Relaxed structures from a DFT study of In on Cd's site at the intrinsic stacking fault on (111) in CdTe (F-43m)

They can include metastable forms and reference structures, such as a clean host or a free molecule. Learned potentials proposed many of the starting structures, and made any amorphous part.

A guest at one site (Cd59InTe60, charge +1), relaxed in r2SCAN:
120
Lattice="13.9106 -8.0313 0 0 16.0625 0 0 0 18.9464" pbc="T T T"
Cd 11.585 -4.015 0.001
Cd 13.907 0.005 0.001
Cd 11.597 4.016 0.001
Cd 9.276 8.036 0.001
Cd 2.315 12.043 0.002
Cd 6.957 12.042 0.001
Te 6.956 -4.016 2.838
Te 11.59 -4.017 2.838
Te 0.003 0.002 2.825
Te 4.636 -0.004 2.828
Te 9.27 0.002 2.823
Te 2.314 4.018 2.829
Te 6.958 4.018 2.828
Te 11.593 4.015 2.838
Te 0 8.033 2.838
Te 4.636 8.027 2.825
Te 9.273 8.032 2.838
Te 2.317 12.047 2.838
Cd 4.636 2.677 3.739
Cd 9.273 -5.355 3.779
Cd 13.909 -5.357 3.771
Cd 2.315 -1.338 3.771
Cd 6.958 -1.338 3.77
Cd 11.588 -1.337 3.766
Cd 9.274 2.674 3.77
Cd 2.319 6.695 3.771
Cd 6.953 6.695 3.771
Cd 11.595 6.695 3.766
Cd 0 10.709 3.779
Cd 4.636 10.705 3.766
Te 9.273 -5.355 6.621
Te 13.908 -5.355 6.619
Te 2.317 -1.339 6.619
Te 6.957 -1.339 6.618
Te 11.589 -1.337 6.609
Te 4.637 2.677 6.595
Te 9.275 2.676 6.618
Te 2.318 6.695 6.619
Te 6.954 6.694 6.619
Te 11.594 6.694 6.61
Te 0 10.708 6.621
Te 4.637 10.706 6.61
Cd 13.905 -2.674 7.547
Cd 2.324 1.342 7.517
Cd 6.95 1.342 7.518
Cd 4.636 5.347 7.517
Cd 9.278 5.357 7.547
Cd 4.637 13.38 7.547
Cd 9.278 -2.679 7.56
Cd 11.595 1.334 7.56
Cd 13.905 5.353 7.56
Cd 2.32 9.375 7.561
Cd 6.953 9.374 7.56
Cd 11.588 9.365 7.561
Te 11.603 -6.691 10.409
Te 9.266 -2.669 10.408
Te 13.896 -2.669 10.398
Te 2.328 1.344 10.417
Te 6.945 1.344 10.417
Te 11.581 1.341 10.408
Te 4.637 5.343 10.417
Te 9.287 5.362 10.397
Te 2.322 9.359 10.409
Te 6.951 9.359 10.409
Te 0.008 13.395 10.409
Te 4.636 13.37 10.397
Cd 9.273 -5.355 11.36
Cd 13.879 -5.317 11.388
Cd 6.938 -1.385 11.387
Cd 11.58 -1.332 11.374
In 4.636 2.678 11.36
Cd 9.304 2.714 11.387
Cd 2.271 6.701 11.388
Cd 7.003 6.701 11.389
Cd 11.603 6.699 11.374
Cd -0.001 10.709 11.36
Cd 4.636 10.696 11.375
Cd 2.335 14.679 11.389
Te 9.273 -5.354 14.201
Te 13.9 -5.345 14.217
Te 6.951 -1.351 14.216
Te 11.588 -1.336 14.211
Te 4.636 2.678 14.192
Te 9.282 2.687 14.215
Te 2.304 6.697 14.217
Te 6.966 6.696 14.217
Te 11.594 6.695 14.211
Te -0.001 10.709 14.201
Te 4.636 10.706 14.211
Te 2.321 14.713 14.217
Cd 9.281 -2.686 15.165
Cd 13.897 -2.67 15.178
Cd 2.275 1.316 15.155
Cd 6.999 1.313 15.154
Cd 11.603 1.336 15.164
Cd 13.901 5.346 15.165
Cd 4.635 5.404 15.155
Cd 9.285 5.361 15.178
Cd 2.314 9.382 15.165
Cd 6.958 9.382 15.165
Cd 11.579 9.367 15.165
Cd 4.636 13.372 15.178
Te 11.592 -6.69 17.998
Te 9.269 -2.677 17.997
Te 13.903 -2.673 18.006
Te 2.327 1.345 17.982
Te 6.945 1.345 17.982
Te 11.59 1.342 17.997
Te 4.636 5.343 17.982
Te 9.28 5.358 18.006
Te 2.316 9.368 17.998
Te 6.956 9.367 17.998
Te 0.003 13.386 17.998
Te 4.636 13.378 18.006
Cd 0.003 0.003 18.931
Cd 4.636 -0.008 18.937
Cd 9.269 0.002 18.93
Cd 2.31 4.02 18.938
Cd 6.961 4.02 18.937
Cd 4.636 8.027 18.932

A guest at one site (Cd59InTe60, charge +1), relaxed in r2SCAN:
120
Lattice="13.9106 -8.0313 0 0 16.0625 0 0 0 18.9464" pbc="T T T"
Cd 2.318 12.052 -0.002
Te 6.962 -4.021 2.824
Te 11.599 -4.019 2.846
Te 4.648 -0.007 2.823
Te 9.281 -0.003 2.824
Te 13.908 0.009 2.824
Te 2.318 4.031 2.823
Te 6.948 4.012 2.845
Te 11.585 4.011 2.825
Te 4.638 8.04 2.824
Te 9.265 8.028 2.824
Te 13.898 8.024 2.824
Te 2.318 12.056 2.846
Cd 2.318 -1.32 3.729
Cd 0.016 2.668 3.726
Cd 4.62 2.668 3.726
Cd 6.973 -1.349 3.757
Cd 11.6 -1.335 3.77
Cd 9.272 2.669 3.769
Cd 13.903 2.683 3.77
Cd 2.318 6.715 3.757
Cd 6.947 6.696 3.77
Cd 11.573 6.683 3.757
Cd 4.643 10.714 3.769
Cd 9.274 10.7 3.77
Te 9.284 -5.358 6.613
Te 2.319 -1.327 6.623
Te 6.968 -1.345 6.602
Te 11.6 -1.346 6.613
Te 0.008 2.672 6.622
Te 4.627 2.672 6.621
Te 9.263 2.673 6.613
Te 2.318 6.709 6.602
Te 6.946 6.686 6.614
Te 11.578 6.685 6.602
Te 0.001 10.72 6.614
Te 4.634 10.719 6.613
Cd 4.686 -2.687 7.594
Cd 9.285 -2.683 7.575
In 2.317 1.339 7.569
Cd 6.986 1.302 7.593
Cd 11.592 1.338 7.567
Cd 9.262 5.348 7.576
Cd 13.863 5.347 7.592
Cd 0.016 5.4 7.593
Cd 4.62 5.399 7.592
Cd 11.561 9.333 7.594
Cd 2.318 9.384 7.576
Cd 6.955 9.37 7.567
Te 4.649 -2.68 10.422
Te 9.275 -2.678 10.413
Te 2.319 1.339 10.401
Te 6.964 1.329 10.421
Te 11.592 1.339 10.408
Te 0.003 5.367 10.421
Te 4.632 5.367 10.42
Te 9.271 5.353 10.413
Te 13.897 5.351 10.421
Te 2.318 9.372 10.413
Te 6.955 9.37 10.408
Te 11.582 9.361 10.422
Cd 13.867 -5.33 11.365
Cd 6.967 -1.346 11.389
Cd 11.582 -1.331 11.373
Cd 4.681 2.704 11.365
Cd 9.284 2.681 11.372
Cd 13.908 2.666 11.373
Cd 2.317 6.707 11.389
Cd 6.964 6.7 11.372
Cd 11.579 6.685 11.389
Cd 4.638 10.697 11.373
Cd 9.262 10.713 11.373
Cd 2.317 14.674 11.365
Te 9.274 -5.354 14.21
Te 2.318 -1.332 14.198
Te 6.958 -1.34 14.222
Te 11.592 -1.339 14.209
Te 0.005 2.674 14.197
Te 4.631 2.674 14.198
Te 9.273 2.678 14.209
Te 2.318 6.697 14.221
Te 6.955 6.692 14.209
Te 11.589 6.691 14.222
Te 0 10.709 14.21
Te 4.636 10.709 14.21
Cd 11.591 -6.691 15.152
Cd 9.279 -2.68 15.162
Cd 13.908 -2.677 15.152
Cd 2.317 1.339 15.16
Cd 6.955 1.341 15.152
Cd 11.592 1.339 15.152
Cd 4.638 5.354 15.152
Cd 9.267 5.351 15.162
Cd 2.318 9.377 15.163
Cd 6.955 9.37 15.152
Cd 0.001 13.384 15.152
Cd 4.635 13.384 15.152
Te 11.591 -6.69 17.992
Te 9.279 -2.68 18
Te 13.907 -2.677 17.992
Te 2.318 1.339 17.994
Te 6.955 1.341 17.992
Te 11.591 1.339 17.989
Te 4.639 5.354 17.992
Te 9.268 5.351 18
Te 2.318 9.377 18
Te 6.955 9.37 17.989
Te 0.001 13.384 17.992
Te 4.635 13.384 17.992
Cd 6.956 -4.017 18.928
Cd 11.596 -4.018 18.944
Cd 4.641 -0.002 18.92
Cd 9.275 0 18.927
Cd 2.318 4.021 18.919
Cd 6.951 4.014 18.944
Cd 11.59 4.014 18.928
Cd -0.001 8.034 18.927
Cd 4.637 8.034 18.928
Cd 9.271 8.031 18.927
Cd 13.906 8.029 18.92

A guest at one site (Cd59InTe60, charge +1), relaxed in r2SCAN:
120
Lattice="13.9106 -8.0313 0 0 16.0625 0 0 0 18.9464" pbc="T T T"
Cd 11.574 -4.006 0.011
Cd 9.283 0 0.006
Cd 13.905 0.011 0.006
Cd 6.97 4.026 0.012
Cd 11.584 4.008 0.006
Cd 4.64 8.042 0.006
Cd 9.262 8.03 0.006
Cd 2.316 12.029 0.011
Cd 6.96 12.039 0.006
Te 11.584 -4.012 2.84
Te 0.007 0.006 2.822
Te 4.626 0.006 2.823
Te 9.27 0.003 2.837
Te 13.908 -0.003 2.837
Te 2.317 4.005 2.823
Te 6.961 4.02 2.84
Te 11.594 4.017 2.837
Te 4.636 8.029 2.837
Te 9.274 8.034 2.837
Te 2.317 12.04 2.84
Te 6.951 12.048 2.837
Cd 13.901 -5.35 3.774
Cd 6.95 -1.336 3.774
Cd 11.588 -1.334 3.785
Cd 4.644 2.683 3.774
Cd 9.278 2.678 3.785
Cd 13.907 2.673 3.784
Cd 2.317 6.689 3.774
Cd 6.957 6.697 3.785
Cd 11.595 6.696 3.773
Cd 4.637 10.704 3.784
Cd 9.267 10.709 3.785
Cd 2.317 14.716 3.774
Te 9.271 -5.354 6.622
Te 13.906 -5.352 6.612
Te 6.949 -1.336 6.614
Te 11.59 -1.337 6.622
Te 4.639 2.679 6.612
Te 9.274 2.677 6.622
Te 13.909 2.676 6.622
Te 2.317 6.688 6.614
Te 6.954 6.694 6.622
Te 11.596 6.696 6.614
Te 4.636 10.708 6.622
Te 2.317 14.72 6.612
Cd 2.317 1.339 7.528
Cd 11.59 -6.692 7.561
Cd 4.636 -2.678 7.561
Cd 9.269 -2.675 7.557
Cd 13.908 -2.676 7.562
Cd 6.955 1.339 7.562
Cd 11.591 1.339 7.567
Cd 4.636 5.355 7.562
Cd 9.276 5.356 7.557
Cd 13.909 5.353 7.561
Cd 2.317 9.366 7.557
Cd 6.954 9.37 7.567
Te 11.589 -6.691 10.415
Te 9.271 -2.676 10.405
Te 13.907 -2.677 10.415
Te 2.317 1.338 10.389
Te 6.955 1.34 10.415
Te 11.591 1.338 10.414
Te 4.637 5.355 10.415
Te 9.274 5.355 10.405
Te 2.317 9.368 10.405
Te 6.954 9.37 10.414
Te -0.001 13.383 10.414
Te 4.635 13.383 10.415
Cd 2.317 -1.331 11.313
Cd 6.956 -1.34 11.346
Cd 0.005 2.673 11.312
Cd 4.629 2.674 11.313
Cd 2.317 6.695 11.347
Cd 11.589 6.691 11.346
Cd 9.268 -5.349 11.354
Cd 11.584 -1.337 11.354
Cd 9.276 2.682 11.354
Cd 6.961 6.694 11.355
Cd 0.001 10.702 11.354
Cd 4.633 10.702 11.354
Te 9.283 -5.356 14.203
Te 2.317 -1.327 14.211
Te 6.966 -1.345 14.196
Te 11.598 -1.346 14.203
Te 0.008 2.672 14.211
Te 4.625 2.671 14.211
Te 9.262 2.676 14.203
Te 2.317 6.707 14.196
Te 6.946 6.685 14.203
Te 11.579 6.686 14.196
Te 0.002 10.719 14.203
Te 4.632 10.719 14.203
Cd 4.682 -2.686 15.178
Cd 9.284 -2.684 15.164
In 2.316 1.339 15.154
Cd 6.986 1.303 15.179
Cd 11.591 1.339 15.151
Cd 9.261 5.348 15.164
Cd 13.863 5.345 15.178
Cd 0.014 5.399 15.179
Cd 4.62 5.397 15.178
Cd 11.559 9.335 15.179
Cd 2.317 9.383 15.164
Cd 6.954 9.37 15.151
Te 11.582 -6.683 18.002
Te 9.266 -2.673 17.997
Te 13.896 -2.674 18.002
Te 2.318 1.34 17.982
Te 6.963 1.349 18.002
Te 11.591 1.339 17.988
Te 4.648 5.358 18.002
Te 9.279 5.358 17.996
Te 2.317 9.363 17.997
Te 6.954 9.37 17.988
Te 0.002 13.374 18.002
Te 4.631 13.373 18.002
Cd 4.682 -0.027 18.943
Cd 2.317 4.069 18.943
Cd 13.867 8.008 18.941

A guest at one site (Cd59InTe60, charge +1), relaxed in r2SCAN:
120
Lattice="13.9106 -8.0313 0 0 16.0625 0 0 0 18.9464" pbc="T T T"
Te 6.954 -4.005 2.827
Te 11.602 -4.019 2.827
Te 4.636 0.011 2.837
Te 9.286 -0.007 2.819
Te 2.326 4.012 2.836
Te 6.945 4.011 2.836
Te 11.581 4.012 2.827
Te 0.007 8.025 2.827
Te 4.637 8.047 2.819
Te 9.265 8.025 2.827
Te 13.897 8.024 2.819
Te 2.32 12.058 2.828
Cd 9.274 -5.354 3.778
Cd 13.879 -5.39 3.802
Cd 7.001 -1.347 3.802
Cd 11.604 -1.345 3.784
Cd 9.303 2.642 3.801
In 4.635 2.678 3.779
Cd 2.333 6.739 3.802
Cd 6.94 6.738 3.802
Cd 11.579 6.686 3.785
Cd -0.001 10.709 3.778
Cd 4.637 10.723 3.785
Cd 2.272 14.715 3.803
Te 9.274 -5.354 6.615
Te 13.901 -5.346 6.626
Te 6.952 -1.351 6.626
Te 11.586 -1.335 6.617
Te 4.637 2.676 6.607
Te 9.283 2.686 6.625
Te 2.307 6.697 6.626
Te 6.966 6.696 6.625
Te 11.597 6.696 6.618
Te 0 10.708 6.615
Te 4.637 10.703 6.618
Te 2.321 14.712 6.626
Cd 9.282 -2.685 7.58
Cd 13.895 -2.668 7.584
Cd 2.274 1.313 7.572
Cd 7.001 1.312 7.572
Cd 11.603 1.336 7.58
Cd 13.902 5.347 7.581
Cd 4.637 5.404 7.571
Cd 9.288 5.363 7.585
Cd 2.316 9.381 7.58
Cd 6.958 9.381 7.58
Cd 11.582 9.366 7.581
Cd 4.637 13.368 7.585
Te 11.593 -6.695 10.417
Te 4.637 -2.678 10.419
Te 9.276 -2.676 10.417
Te 2.324 1.341 10.405
Te 6.95 1.342 10.405
Te 11.592 1.337 10.417
Te 4.637 5.348 10.404
Te 0 5.354 10.418
Te 9.275 5.354 10.418
Te 2.321 9.37 10.417
Te 6.954 9.371 10.417
Te -0.001 13.387 10.417
Cd 9.274 -5.354 11.363
Cd 2.318 -1.339 11.362
Cd 6.956 -1.339 11.361
Cd 11.593 -1.339 11.371
Cd 0 2.677 11.361
Cd 4.637 2.677 11.37
Cd 9.275 2.677 11.361
Cd 2.319 6.693 11.361
Cd 6.956 6.693 11.361
Cd 11.592 6.692 11.372
Cd 0 10.708 11.363
Cd 4.637 10.709 11.372
Te 9.274 -5.354 14.205
Te 2.317 -1.339 14.206
Te 6.957 -1.339 14.205
Te 11.599 -1.342 14.213
Te -0.001 2.676 14.205
Te 4.637 2.677 14.209
Te 9.275 2.676 14.205
Te 2.319 6.695 14.205
Te 6.955 6.695 14.205
Te 11.586 6.689 14.214
Te 0 10.709 14.205
Te 4.637 10.716 14.214
Cd 9.277 -2.678 15.143
Cd 2.315 1.337 15.137
Cd 6.959 1.337 15.136
Cd 11.595 1.337 15.143
Cd 4.637 5.359 15.136
Cd 13.908 5.353 15.144
Cd 2.319 9.374 15.143
Cd 6.956 9.374 15.144
Cd 11.59 9.368 15.144
Cd 4.637 -2.669 15.154
Cd 0.007 5.351 15.154
Cd 9.267 5.35 15.154
Te 4.637 -2.668 18.004
Te 9.28 -2.681 17.987
Te 2.306 1.332 17.986
Te 6.967 1.332 17.986
Te 11.599 1.336 17.987
Te 9.266 5.35 18.004
Te 13.903 5.35 17.988
Te 0.007 5.35 18.004
Te 4.636 5.369 17.985
Te 2.317 9.379 17.987
Te 6.956 9.379 17.987
Te 11.584 9.367 17.987
Cd 6.962 -4.01 18.931
Cd 11.594 -4.023 18.93
Cd 4.636 0.018 18.89
Cd 9.291 -0.01 18.921
Cd 2.334 4.008 18.889
Cd 6.939 4.007 18.889
Cd 11.59 4.008 18.931
Cd 0.007 8.035 18.93
Cd 9.265 8.034 18.93
Cd 13.892 8.022 18.922
Cd 4.636 8.053 18.921
Cd 2.312 12.053 18.931

A guest at one site (Cd59InTe60, charge +1), relaxed in r2SCAN:
120
Lattice="13.9106 -8.0313 0 0 16.0625 0 0 0 18.9464" pbc="T T T"
Cd 6.967 -4.023 0.001
Cd 11.606 -3.97 0.018
Cd 4.667 -0.035 0.018
Cd 6.942 4.009 0.001
Cd 11.546 4.007 0.017
Cd 2.302 4.06 0.017
Cd -0.001 8.046 0.001
Cd 9.243 7.996 0.018
Cd 2.365 12.037 0.018
Te 6.947 -4.012 2.834
Te 11.578 -4.012 2.841
Te -0.001 0 2.821
Te 4.644 0.009 2.84
Te 9.272 0 2.827
Te 13.909 -0.007 2.833
Te 2.329 4.019 2.84
Te 6.96 4.019 2.833
Te 11.594 4.004 2.84
Te 4.635 8.031 2.828
Te 9.263 8.04 2.841
Te 2.314 12.034 2.84
Cd 9.256 -5.345 3.795
Cd 13.909 -5.303 3.78
Cd 2.362 -1.365 3.781
Cd 6.965 -1.34 3.79
Cd 11.587 -1.328 3.79
Cd 4.651 2.687 3.794
Cd 9.265 2.669 3.79
Cd 13.909 2.659 3.795
Cd 2.321 6.703 3.79
Cd 6.943 6.691 3.79
Cd 11.547 6.668 3.78
Cd 4.643 10.699 3.79
Te 9.267 -5.351 6.624
Te 13.909 -5.365 6.608
Te 2.308 -1.333 6.608
Te 6.953 -1.335 6.622
Te 11.588 -1.341 6.622
Te 4.64 2.68 6.624
Te 9.275 2.676 6.622
Te 13.909 2.671 6.624
Te 2.319 6.69 6.622
Te 6.954 6.696 6.623
Te 11.6 6.698 6.608
Te 4.632 10.707 6.623
Cd 11.584 -6.689 7.566
Cd 4.633 -2.676 7.56
Cd 9.269 -2.675 7.575
Cd 13.909 -2.68 7.56
Cd 2.324 1.343 7.566
Cd 6.957 1.34 7.575
Cd 11.591 1.335 7.575
Cd 13.909 5.346 7.566
Cd 4.638 5.356 7.575
Cd 9.275 5.356 7.56
Cd 2.317 9.366 7.575
Cd 6.951 9.372 7.576
Te 11.591 -6.693 10.409
Te 4.636 -2.677 10.404
Te 9.273 -2.68 10.418
Te 2.318 1.338 10.409
Te 6.951 1.34 10.417
Te 11.594 1.341 10.417
Te -0.001 5.354 10.404
Te 4.635 5.351 10.417
Te 9.273 5.354 10.404
Te 2.315 9.372 10.418
Te 6.957 9.371 10.418
Te -0.001 13.385 10.409
Cd 2.319 -1.34 11.344
Cd -0.001 2.679 11.343
Cd 11.589 6.692 11.344
Cd 9.275 -5.356 11.366
Cd 6.954 -1.34 11.353
Cd 11.592 -1.339 11.353
Cd 4.633 2.675 11.365
Cd 9.272 2.678 11.353
Cd 2.316 6.693 11.353
Cd 6.955 6.692 11.353
Cd -0.001 10.711 11.365
Cd 4.636 10.709 11.353
Te 9.281 -5.359 14.22
Te 2.33 -1.346 14.198
Te 6.962 -1.343 14.201
Te 11.591 -1.33 14.201
Te -0.001 2.692 14.198
Te 4.628 2.673 14.219
Te 9.266 2.673 14.201
Te 2.318 6.701 14.201
Te 6.947 6.688 14.201
Te 11.579 6.685 14.199
Te -0.001 10.717 14.219
Te 4.644 10.704 14.201
Cd 11.608 -6.702 15.102
Cd 4.654 -2.687 15.137
Cd 9.282 -2.674 15.145
Cd 2.302 1.33 15.103
Cd 6.953 1.33 15.145
Cd 11.585 1.345 15.145
Cd 9.255 5.344 15.137
Cd -0.001 5.375 15.136
Cd 4.628 5.357 15.145
Cd 2.325 9.376 15.145
Cd 6.957 9.361 15.145
Cd 0 13.404 15.103
Te 11.6 -6.697 17.997
Te 4.649 -2.684 17.981
Te 9.281 -2.684 17.989
Te 2.308 1.333 17.997
Te 6.944 1.335 17.988
Te 11.593 1.349 17.989
Te 4.628 5.348 17.989
Te 9.26 5.347 17.982
Te -0.001 5.369 17.981
Te 2.316 9.38 17.989
Te 6.965 9.366 17.989
Te 0 13.396 17.997
In 13.909 -8.031 18.94
Cd 9.273 0 18.939
Cd 4.636 8.031 18.939
